Relaxed surfaces of SrZnSe2 (Pnma)

Miller indices refer to the conventional cell with roughly a = 7.2 Å, b = 4.1 Å, c = 13.8 Å. A slab's termination, or an adsorbate's site, needn't be the most stable one. Unless it was free, the lattice is the bulk crystal's, which may come from another functional.

A (001) slab (8 Se, 4 Sr and 4 Zn atoms), relaxed in r2SCAN:
16
Lattice="4.0824 0 0 0 7.373 0 0 0 28.2019" pbc="T T F"
Se 3.062 5.123 7.704
Zn 1.021 5.706 8.816
Sr 3.062 2.604 9.416
Se 1.021 0.424 10.253
Se 1.021 4.116 11.075
Sr 3.062 6.202 12.139
Zn 1.021 2.063 12.356
Se 3.062 1.601 13.601
Se 1.021 5.772 14.601
Zn 3.062 5.31 15.846
Sr 1.021 1.171 16.063
Se 3.062 3.257 17.127
Se 3.062 6.949 17.949
Sr 1.021 4.769 18.786
Zn 3.062 1.667 19.386
Se 1.021 2.25 20.498

A (100) slab (16 Se, 8 Sr and 8 Zn atoms), relaxed in r2SCAN:
32
Lattice="4.0824 0 0 0 13.8174 0 0 0 30.6447" pbc="T T F"
Se 1.021 6.586 7.793
Zn 3.062 5.387 8.376
Sr 3.062 8.741 8.852
Se 3.062 3.306 9.393
Se 1.021 10.567 10.012
Sr 1.021 4.865 11.242
Zn 3.062 1.824 11.34
Se 3.062 7.321 11.527
Zn 1.021 8.759 11.709
Se 1.021 0.542 11.778
Sr 3.062 11.903 12.116
Se 3.062 3.607 13.219
Se 1.021 10.067 13.775
Sr 1.021 1.823 14.821
Se 3.062 13.249 15.08
Zn 3.062 5.056 15.188
Zn 1.021 11.964 15.457
Se 1.021 6.34 15.565
Sr 3.062 8.732 15.824
Se 3.062 3.159 16.87
Se 1.021 10.516 17.426
Sr 1.021 4.994 18.529
Zn 3.062 1.851 18.936
Se 3.062 7.451 18.867
Se 1.021 0.412 19.118
Zn 1.021 8.733 19.305
Sr 3.062 11.773 19.402
Se 3.062 3.658 20.633
Se 1.021 10.215 21.252
Sr 1.021 1.832 21.793
Zn 1.021 12.296 22.269
Se 3.062 13.495 22.852

A (101) slab (16 Se, 8 Sr and 8 Zn atoms), relaxed in r2SCAN with the first 14 atoms held:
32
Lattice="4.0824 0 0 0 15.6615 0 0 0 27.2689" pbc="T T F"
Zn 1.021 8.647 11.392
Se 3.062 7.327 11.612
Se 3.062 2.64 11.788
Se 3.062 14.262 12.09
Sr 1.021 5.004 12.387
Se 1.021 10.835 12.469
Zn 1.021 13.345 13.064
Zn 3.062 2.317 14.205
Se 3.062 4.827 14.8
Sr 3.062 10.658 14.882
Se 1.021 1.4 15.179
Se 1.021 13.021 15.481
Se 1.021 8.335 15.657
Zn 3.062 7.015 15.876
Se 3.062 1.278 8.242
Zn 3.062 14.613 8.378
Se 1.021 13.37 8.559
Sr 3.062 7.166 8.674
Se 1.021 9.343 8.931
Se 1.021 4.809 9.047
Zn 3.062 3.424 9.331
Sr 3.062 11.459 10.141
Sr 1.021 0.594 10.598
Sr 3.062 15.067 16.671
Sr 1.021 4.203 17.128
Zn 1.021 12.238 17.938
Se 3.062 10.852 18.222
Se 3.062 6.318 18.337
Sr 1.021 8.495 18.595
Se 3.062 2.291 18.709
Zn 1.021 1.048 18.891
Se 1.021 14.383 19.027

A (102) slab (24 Se, 12 Sr and 12 Zn atoms), relaxed in r2SCAN with the first 22 atoms held:
48
Lattice="4.0824 0 0 0 20.208 0 0 0 30.3689" pbc="T T F"
Sr 1.021 14.358 12.13
Sr 1.021 19.164 12.393
Se 3.062 16.733 12.586
Se 1.021 7.542 12.741
Sr 3.062 5.112 12.935
Sr 3.062 9.918 13.197
Se 3.062 13.005 14.172
Se 1.021 3.162 14.417
Se 3.062 19.773 14.734
Zn 3.062 1.983 15.049
Zn 3.062 17.205 14.979
Zn 1.021 7.465 15.32
Zn 1.021 12.451 15.39
Se 1.021 9.883 15.635
Se 3.062 6.286 15.952
Se 1.021 16.65 16.196
Sr 1.021 19.738 17.172
Sr 1.021 4.336 17.434
Se 3.062 1.906 17.628
Se 1.021 12.922 17.783
Sr 3.062 10.492 17.976
Sr 3.062 15.298 18.238
Se 1.021 2.029 7.705
Sr 3.062 20.067 8.321
Sr 3.062 4.344 8.56
Se 3.062 7.37 8.994
Se 1.021 17.952 9.295
Se 3.062 14.37 9.638
Zn 3.062 16.727 10.034
Zn 1.021 2.031 10.22
Zn 1.021 7.164 10.248
Zn 3.062 12.175 10.393
Se 1.021 4.382 10.731
Se 1.021 11.103 11.037
Se 3.062 0.944 11.104
Se 1.021 8.504 19.265
Se 3.062 18.552 19.332
Se 3.062 5.065 19.638
Zn 1.021 17.48 19.976
Zn 3.062 2.283 20.121
Zn 3.062 7.417 20.149
Zn 1.021 12.928 20.335
Se 1.021 15.286 20.731
Se 3.062 11.704 21.074
Se 1.021 2.078 21.375
Sr 1.021 5.104 21.809
Sr 1.021 9.589 22.048
Se 3.062 7.418 22.664
